Relaxed structures from a DFT study of WF6 adsorbed on bare cubic TaN(100), distorted

They can include metastable forms and reference structures, such as a clean host or a free molecule. Learned potentials proposed many of the starting structures, and made any amorphous part.

A slab (6 F, 48 N, 48 Ta and 1 W atoms), relaxed in r2SCAN+rVV10 with the first 32 atoms held:
103
Lattice="12.4087 0 0 0 12.4087 0 0 0 26" pbc="T T F"
N 0 0 5
N 3.102 0 5
N 6.204 0 5
N 9.306 0 5
Ta 1.551 1.551 5
Ta 4.653 1.551 5
Ta 7.755 1.551 5
Ta 10.858 1.551 5
N 0 3.102 5
N 3.102 3.102 5
N 6.204 3.102 5
N 9.306 3.102 5
Ta 1.551 4.653 5
Ta 4.653 4.653 5
Ta 7.755 4.653 5
Ta 10.858 4.653 5
N 0 6.204 5
N 3.102 6.204 5
N 6.204 6.204 5
N 9.306 6.204 5
Ta 1.551 7.755 5
Ta 4.653 7.755 5
Ta 7.755 7.755 5
Ta 10.858 7.755 5
N 0 9.306 5
N 3.102 9.306 5
N 6.204 9.306 5
N 9.306 9.306 5
Ta 1.551 10.858 5
Ta 4.653 10.858 5
Ta 7.755 10.858 5
Ta 10.858 10.858 5
Ta 9.225 0.157 7.137
N 10.988 1.444 7.095
N 4.631 1.504 7.104
N 1.58 1.745 7.092
N 7.587 1.71 7.145
Ta 9.334 2.958 7.146
N 7.83 4.61 7.085
N 10.67 4.745 7.132
Ta 6.078 6.029 7.138
Ta 3.261 6.055 7.147
N 10.984 7.636 7.099
N 1.601 7.725 7.111
N 7.513 7.812 7.059
Ta 3.319 9.283 7.13
Ta 6.03 9.39 7.14
N 1.651 10.669 7.097
N 7.829 10.785 7.142
N 10.766 10.93 7.112
N 4.542 11.071 7.107
Ta 2.878 0.02 7.165
Ta 6.247 -0.001 7.25
Ta 12.394 3.179 7.208
Ta 3.295 3.256 7.162
Ta 6.041 3.261 7.161
N 1.682 4.592 7.175
Ta 0.057 6.05 7.168
Ta 9.234 6.37 7.177
N 4.717 7.649 7.241
Ta 9.3 9.163 7.17
Ta 12.393 9.315 7.226
Ta 0.149 12.369 7.167
N 4.643 4.672 7.958
Ta 4.752 1.461 9.234
Ta 1.389 1.622 9.223
Ta 10.927 1.664 9.219
Ta 10.994 4.543 9.231
Ta 7.786 4.722 9.178
Ta 7.877 7.742 9.153
Ta 11.005 7.884 9.238
Ta 1.401 10.73 9.239
Ta 10.974 10.717 9.242
Ta 4.792 11.017 9.229
Ta 7.641 1.442 9.258
N 3.025 2.966 9.306
Ta 1.421 4.526 9.347
Ta 1.411 7.872 9.291
N 3.125 9.327 9.312
Ta 7.628 11.018 9.25
N 9.322 0.002 9.374
N 9.286 3.119 9.411
N 3.016 6.206 9.365
N 9.41 6.201 9.431
N 12.383 6.207 9.423
N 6.322 6.313 9.435
N 9.3 9.347 9.439
N 6.244 9.356 9.417
N 3.043 12.395 9.351
N 6.26 3.103 9.526
Ta 4.673 7.743 9.507
N 12.34 12.367 9.479
N 12.362 3.038 9.939
Ta 4.877 4.883 9.918
N 6.21 0.036 9.985
N 12.366 9.348 10.017
F 1.911 7.632 11.325
F 1.727 5.107 11.368
W 3.455 6.284 11.517
F 3.912 4.178 11.615
F 4.431 8.109 11.566
F 5.389 5.889 11.95
F 3.331 6.3 13.425

A slab (6 F, 48 N, 48 Ta and 1 W atoms), relaxed in r2SCAN+rVV10 with the first 32 atoms held:
103
Lattice="12.4087 0 0 0 12.4087 0 0 0 26" pbc="T T F"
N 0 0 5
N 3.102 0 5
N 6.204 0 5
N 9.306 0 5
Ta 1.551 1.551 5
Ta 4.653 1.551 5
Ta 7.755 1.551 5
Ta 10.858 1.551 5
N 0 3.102 5
N 3.102 3.102 5
N 6.204 3.102 5
N 9.306 3.102 5
Ta 1.551 4.653 5
Ta 4.653 4.653 5
Ta 7.755 4.653 5
Ta 10.858 4.653 5
N 0 6.204 5
N 3.102 6.204 5
N 6.204 6.204 5
N 9.306 6.204 5
Ta 1.551 7.755 5
Ta 4.653 7.755 5
Ta 7.755 7.755 5
Ta 10.858 7.755 5
N 0 9.306 5
N 3.102 9.306 5
N 6.204 9.306 5
N 9.306 9.306 5
Ta 1.551 10.858 5
Ta 4.653 10.858 5
Ta 7.755 10.858 5
Ta 10.858 10.858 5
Ta 2.885 0.001 7.14
Ta 9.155 0.003 7.13
N 4.638 1.351 7.08
N 10.875 1.379 7.146
N 1.575 1.739 7.11
Ta 9.44 3.056 7.116
N 1.583 4.464 7.102
N 7.752 4.474 7.138
N 4.584 4.849 7.099
N 10.809 4.813 7.137
Ta 9.129 6.205 7.1
N 4.585 7.56 7.101
N 10.815 7.589 7.14
N 1.585 7.942 7.103
N 7.752 7.935 7.14
Ta 9.449 9.34 7.114
N 1.58 10.669 7.111
N 7.735 10.697 7.149
N 10.87 11.025 7.149
N 4.635 11.058 7.081
Ta 6.37 0 7.211
N 7.724 1.71 7.16
Ta 3.29 3.096 7.163
Ta 6.039 3.105 7.203
Ta 12.301 3.102 7.226
Ta 0.12 6.203 7.186
Ta 2.871 6.203 7.154
Ta 6.287 6.205 7.224
Ta 3.293 9.312 7.161
Ta 6.044 9.306 7.206
Ta 12.304 9.304 7.226
Ta 0.149 12.406 7.195
Ta 1.44 1.641 9.217
Ta 4.695 1.619 9.175
Ta 10.973 4.543 9.234
Ta 1.45 4.598 9.217
Ta 4.737 4.721 9.212
Ta 7.615 4.772 9.233
Ta 7.617 7.635 9.235
Ta 4.738 7.689 9.214
Ta 1.448 7.812 9.219
Ta 10.976 7.866 9.237
Ta 1.437 10.764 9.218
Ta 4.703 10.792 9.176
N 3.05 -0.001 9.317
Ta 10.998 1.664 9.297
N 9.31 3.14 9.294
N 9.279 6.203 9.338
N 9.312 9.266 9.289
Ta 10.999 10.742 9.302
N 9.394 12.403 9.306
Ta 7.703 1.509 9.388
N 3.122 3.13 9.431
N 3.057 6.205 9.385
N 3.124 9.28 9.427
Ta 7.692 10.9 9.366
N 0.024 0 9.461
N 6.047 0.005 9.459
N 6.209 3.132 9.526
N 12.367 6.203 9.536
N 6.211 9.272 9.535
N 0.061 3.155 9.881
N 6.144 6.204 9.872
N 0.062 9.252 9.894
F 10.486 1.292 11.288
F 10.49 11.136 11.293
W 8.818 0.012 11.384
F 8.101 1.954 11.395
F 8.118 10.477 11.372
F 7.029 12.407 12.046
F 9.232 0.051 13.249

A slab (6 F, 48 N, 48 Ta and 1 W atoms), relaxed in r2SCAN+rVV10 with the first 32 atoms held:
103
Lattice="12.4087 0 0 0 12.4087 0 0 0 26" pbc="T T F"
N 0 0 5
N 3.102 0 5
N 6.204 0 5
N 9.306 0 5
Ta 1.551 1.551 5
Ta 4.653 1.551 5
Ta 7.755 1.551 5
Ta 10.858 1.551 5
N 0 3.102 5
N 3.102 3.102 5
N 6.204 3.102 5
N 9.306 3.102 5
Ta 1.551 4.653 5
Ta 4.653 4.653 5
Ta 7.755 4.653 5
Ta 10.858 4.653 5
N 0 6.204 5
N 3.102 6.204 5
N 6.204 6.204 5
N 9.306 6.204 5
Ta 1.551 7.755 5
Ta 4.653 7.755 5
Ta 7.755 7.755 5
Ta 10.858 7.755 5
N 0 9.306 5
N 3.102 9.306 5
N 6.204 9.306 5
N 9.306 9.306 5
Ta 1.551 10.858 5
Ta 4.653 10.858 5
Ta 7.755 10.858 5
Ta 10.858 10.858 5
N 4.601 1.362 7.102
N 10.845 1.381 7.143
N 1.588 1.736 7.102
N 7.753 1.717 7.146
Ta 9.433 3.101 7.11
N 1.588 4.467 7.102
N 7.754 4.488 7.145
N 4.601 4.842 7.102
N 10.845 4.823 7.143
Ta 9.165 6.211 7.109
N 4.603 7.567 7.101
N 10.857 7.6 7.108
N 7.755 7.927 7.142
N 1.586 7.95 7.072
Ta 9.457 9.305 7.125
N 1.585 10.662 7.072
N 7.756 10.686 7.141
N 4.603 11.046 7.101
N 10.855 11.012 7.108
Ta 9.165 12.404 7.109
Ta 3.31 3.102 7.164
Ta 6.041 3.102 7.195
Ta 12.311 3.102 7.232
Ta 0.151 6.224 7.193
Ta 2.874 6.208 7.168
Ta 6.287 6.207 7.232
Ta 3.308 9.306 7.157
Ta 6.048 9.307 7.193
Ta 0.151 12.388 7.193
Ta 2.874 12.405 7.168
Ta 6.287 12.406 7.232
Ta 12.323 9.306 7.278
Ta 7.629 1.434 9.241
Ta 4.769 1.475 9.221
Ta 1.426 1.649 9.222
Ta 10.979 1.678 9.24
Ta 10.979 4.526 9.24
Ta 1.426 4.554 9.221
Ta 4.769 4.729 9.22
Ta 7.629 4.771 9.24
Ta 7.628 7.646 9.237
Ta 4.775 7.678 9.221
Ta 4.776 10.935 9.221
Ta 7.628 10.967 9.236
N 3.074 0.01 9.343
N 9.293 0.002 9.335
N 3.073 6.195 9.343
N 9.293 6.202 9.336
Ta 1.46 7.813 9.292
Ta 10.947 7.841 9.307
N 3.143 9.306 9.331
N 9.277 9.306 9.32
Ta 1.46 10.8 9.291
Ta 10.947 10.771 9.306
N 3.137 3.102 9.375
N 9.304 3.102 9.353
N 12.365 0.035 9.47
N 6.239 3.102 9.537
N 12.365 6.168 9.469
N 6.231 9.307 9.543
N 6.176 0.002 9.906
N 0.012 3.102 9.93
N 6.176 6.203 9.905
N 0.006 9.307 9.981
F 1.415 7.849 11.393
F 10.98 7.901 11.413
F 10.979 10.712 11.413
F 1.416 10.763 11.392
W 0.017 9.307 12.028
F 0.027 10.511 13.45
F 0.025 8.105 13.451

A slab (6 F, 48 N, 48 Ta and 1 W atoms), relaxed in rev-vdW-DF2 with the first 32 atoms held:
103
Lattice="12.4534 0 0 0 12.4534 0 0 0 26.0936" pbc="T T F"
N 0 0 5.018
N 3.113 0 5.018
N 6.226 0 5.018
N 9.339 0 5.018
Ta 1.557 1.557 5.018
Ta 4.67 1.557 5.018
Ta 7.783 1.557 5.018
Ta 10.897 1.557 5.018
N 0 3.113 5.018
N 3.113 3.113 5.018
N 6.226 3.113 5.018
N 9.339 3.113 5.018
Ta 1.557 4.67 5.018
Ta 4.67 4.67 5.018
Ta 7.783 4.67 5.018
Ta 10.897 4.67 5.018
N 0 6.226 5.018
N 3.113 6.226 5.018
N 6.226 6.226 5.018
N 9.339 6.226 5.018
Ta 1.557 7.783 5.018
Ta 4.67 7.783 5.018
Ta 7.783 7.783 5.018
Ta 10.897 7.783 5.018
N 0 9.339 5.018
N 3.113 9.339 5.018
N 6.226 9.339 5.018
N 9.339 9.339 5.018
Ta 1.557 10.897 5.018
Ta 4.67 10.897 5.018
Ta 7.783 10.897 5.018
Ta 10.897 10.897 5.018
N 4.662 1.491 7.143
N 1.549 1.747 7.133
N 7.855 4.623 7.132
N 11.011 7.673 7.144
N 1.614 7.782 7.139
N 7.558 7.823 7.102
N 1.646 10.717 7.133
N 4.573 11.085 7.142
Ta 2.924 0.023 7.183
Ta 9.262 0.119 7.18
N 11.009 1.466 7.15
N 7.644 1.704 7.162
Ta 9.372 3.008 7.195
Ta 3.305 3.238 7.186
Ta 6.076 3.253 7.19
N 1.657 4.563 7.152
N 10.752 4.784 7.159
Ta 6.109 6.039 7.17
Ta 0.094 6.123 7.223
Ta 3.234 6.084 7.2
Ta 9.28 6.378 7.192
N 4.743 7.658 7.172
Ta 9.341 9.216 7.202
Ta 3.304 9.295 7.181
Ta 6.083 9.406 7.21
N 7.854 10.815 7.174
N 10.817 10.955 7.172
Ta 0.119 12.411 7.205
Ta 12.411 3.204 7.254
Ta 12.428 9.345 7.276
Ta 6.284 12.444 7.273
N 4.648 4.675 7.976
Ta 1.442 1.554 9.245
Ta 7.861 4.686 9.227
Ta 7.888 7.788 9.21
Ta 4.743 1.493 9.261
Ta 7.713 1.468 9.29
Ta 10.931 1.631 9.269
N 3.031 2.979 9.333
Ta 1.438 4.592 9.333
Ta 10.981 4.586 9.268
Ta 1.436 7.874 9.321
Ta 10.982 7.877 9.273
Ta 1.444 10.847 9.264
Ta 10.953 10.819 9.288
Ta 4.779 11.034 9.268
Ta 7.678 11.005 9.292
N 3.035 6.23 9.435
N 6.358 6.318 9.437
Ta 4.668 7.865 9.424
N 3.117 9.408 9.382
N 3.044 12.447 9.429
N 9.324 3.097 9.515
N 9.421 6.242 9.464
N 12.397 6.235 9.497
N 6.258 9.387 9.512
N 9.323 9.389 9.508
N 9.36 12.444 9.456
N 6.271 3.112 9.553
N 12.38 12.419 9.569
N 12.434 3.052 9.766
N 12.423 9.38 9.812
N 6.238 0.035 9.883
Ta 4.926 4.913 9.932
F 1.752 5.056 11.403
F 1.875 7.605 11.377
F 4.346 8.111 11.533
W 3.461 6.255 11.575
F 4.006 4.169 11.662
F 5.392 5.983 12.045
F 3.253 6.151 13.479

A slab (6 F, 48 N, 48 Ta and 1 W atoms), relaxed in vdW-DF2 with the first 32 atoms held:
103
Lattice="12.7711 0 0 0 12.7711 0 0 0 26.7592" pbc="T T F"
N 0 0 5.146
N 3.193 0 5.146
N 6.385 0 5.146
N 9.578 0 5.146
Ta 1.596 1.596 5.146
Ta 4.789 1.596 5.146
Ta 7.981 1.596 5.146
Ta 11.175 1.596 5.146
N 0 3.193 5.146
N 3.193 3.193 5.146
N 6.385 3.193 5.146
N 9.578 3.193 5.146
Ta 1.596 4.789 5.146
Ta 4.789 4.789 5.146
Ta 7.981 4.789 5.146
Ta 11.175 4.789 5.146
N 0 6.385 5.146
N 3.193 6.385 5.146
N 6.385 6.385 5.146
N 9.578 6.385 5.146
Ta 1.596 7.981 5.146
Ta 4.789 7.981 5.146
Ta 7.981 7.981 5.146
Ta 11.175 7.981 5.146
N 0 9.578 5.146
N 3.193 9.578 5.146
N 6.385 9.578 5.146
N 9.578 9.578 5.146
Ta 1.596 11.175 5.146
Ta 4.789 11.175 5.146
Ta 7.981 11.175 5.146
Ta 11.175 11.175 5.146
N 1.628 1.541 7.195
N 11.209 1.61 7.226
N 11.144 4.745 7.213
N 7.781 7.883 7.218
Ta 3.412 0.178 7.315
Ta 6.364 0.33 7.341
Ta 9.397 3.05 7.327
Ta 6.316 3.191 7.302
N 8.106 4.883 7.349
Ta 0.276 6.101 7.33
Ta 9.666 6.653 7.319
N 11.582 7.678 7.316
N 1.678 7.998 7.296
Ta 0.026 9.548 7.347
Ta 6.249 9.595 7.332
Ta 9.637 9.679 7.33
N 1.846 11.226 7.265
N 7.917 11.202 7.327
N 10.861 11.513 7.332
Ta 9.301 0.21 7.396
Ta 3.438 3.138 7.352
Ta 6.162 6.133 7.352
N 4.768 7.811 7.36
Ta 3.416 9.562 7.393
N 4.944 11.384 7.378
Ta 0.014 12.535 7.385
Ta 3.325 6.075 7.503
Ta 0.128 3.236 7.656
N 1.887 4.48 7.993
N 4.745 1.675 8.232
N 7.687 1.781 8.332
N 4.845 4.511 8.461
Ta 10.765 1.505 9.383
Ta 8.264 8.093 9.396
Ta 8.479 4.909 9.477
Ta 11.271 8.186 9.494
Ta 4.76 10.899 9.482
Ta 8.164 10.944 9.53
Ta 1.372 11.137 9.469
Ta 11.144 11.055 9.548
N 9.73 3.291 9.602
N 6.698 6.43 9.562
N 0.105 6.47 9.629
N 9.838 6.467 9.629
N 3.039 6.57 9.571
Ta 1.536 8.179 9.564
N 3.193 9.541 9.644
N 6.488 9.454 9.605
N 12.611 0.011 9.708
Ta 11.553 4.706 9.691
Ta 4.971 7.732 9.729
N 3.289 12.46 9.736
N 6.395 12.401 9.802
N 9.439 12.662 9.805
Ta 1.494 4.76 9.975
Ta 7.405 1.22 10.217
Ta 4.119 1.519 10.165
N 2.626 2.722 10.183
N 12.709 9.71 10.211
Ta 0.645 2.018 10.265
Ta 5.712 4.676 10.328
N 9.635 9.521 10.25
N 5.88 2.453 10.759
N 12.619 3.643 11.018
F 7.811 4.635 11.415
F 2.031 7.831 11.61
W 3.79 6.454 11.661
F 5.397 7.891 11.792
F 2.178 5.122 11.927
F 5.326 5.146 12.348
F 3.681 6.869 13.555

A slab (48 N and 48 Ta atoms), relaxed in vdW-DF2 with the first 32 atoms held:
96
Lattice="12.7711 0 0 0 12.7711 0 0 0 26.7592" pbc="T T F"
N 0 0 5.146
N 3.193 0 5.146
N 6.385 0 5.146
N 9.578 0 5.146
Ta 1.596 1.596 5.146
Ta 4.789 1.596 5.146
Ta 7.981 1.596 5.146
Ta 11.175 1.596 5.146
N 0 3.193 5.146
N 3.193 3.193 5.146
N 6.385 3.193 5.146
N 9.578 3.193 5.146
Ta 1.596 4.789 5.146
Ta 4.789 4.789 5.146
Ta 7.981 4.789 5.146
Ta 11.175 4.789 5.146
N 0 6.385 5.146
N 3.193 6.385 5.146
N 6.385 6.385 5.146
N 9.578 6.385 5.146
Ta 1.596 7.981 5.146
Ta 4.789 7.981 5.146
Ta 7.981 7.981 5.146
Ta 11.175 7.981 5.146
N 0 9.578 5.146
N 3.193 9.578 5.146
N 6.385 9.578 5.146
N 9.578 9.578 5.146
Ta 1.596 11.175 5.146
Ta 4.789 11.175 5.146
Ta 7.981 11.175 5.146
Ta 11.175 11.175 5.146
N 1.627 1.596 7.185
N 11.239 1.625 7.229
N 11.081 4.736 7.194
N 4.754 8.041 7.244
Ta 3.463 0.247 7.347
Ta 9.418 3.039 7.31
Ta 3.419 3.171 7.334
N 8.036 4.828 7.289
Ta 9.588 6.7 7.326
N 11.518 7.641 7.3
N 1.688 7.806 7.303
Ta 6.637 9.494 7.333
Ta 12.764 9.463 7.296
Ta 2.945 9.644 7.343
Ta 9.607 9.761 7.303
N 4.829 11.061 7.27
N 7.836 11.345 7.348
Ta 9.284 0.226 7.394
Ta 6.31 0.269 7.388
Ta 6.314 3.144 7.354
Ta 0.206 6.081 7.369
Ta 3.264 6.097 7.424
Ta 6.092 6.087 7.389
N 7.6 7.573 7.355
N 1.953 11.559 7.368
N 10.838 11.562 7.357
Ta 12.769 12.518 7.366
Ta 0.122 3.265 7.672
N 1.882 4.533 8.07
N 7.719 1.737 8.267
N 4.763 1.75 8.302
N 4.843 4.464 8.405
Ta 10.819 1.488 9.406
Ta 8.441 4.831 9.404
Ta 4.801 7.74 9.421
Ta 4.724 10.987 9.404
Ta 8.128 8.07 9.453
Ta 1.45 8.227 9.485
Ta 11.156 8.182 9.486
Ta 11.109 11.084 9.53
Ta 1.341 11.182 9.465
N 9.734 3.287 9.623
N 9.762 6.456 9.626
N 6.356 9.432 9.604
N 3.143 9.596 9.631
Ta 8.113 10.895 9.556
N 12.602 0.037 9.664
Ta 11.548 4.754 9.708
N 0.069 6.542 9.683
N 3.102 6.617 9.715
N 6.425 6.439 9.788
N 6.359 12.385 9.753
N 3.311 12.5 9.812
N 9.38 12.702 9.929
Ta 1.605 4.957 9.988
Ta 7.456 1.179 10.154
Ta 4.064 1.584 10.216
Ta 5.843 4.366 10.174
N 12.721 9.685 10.19
N 9.599 9.487 10.265
Ta 0.624 2.191 10.374
N 2.609 2.853 10.37
N 5.89 2.39 10.883
N 12.764 3.905 11.078
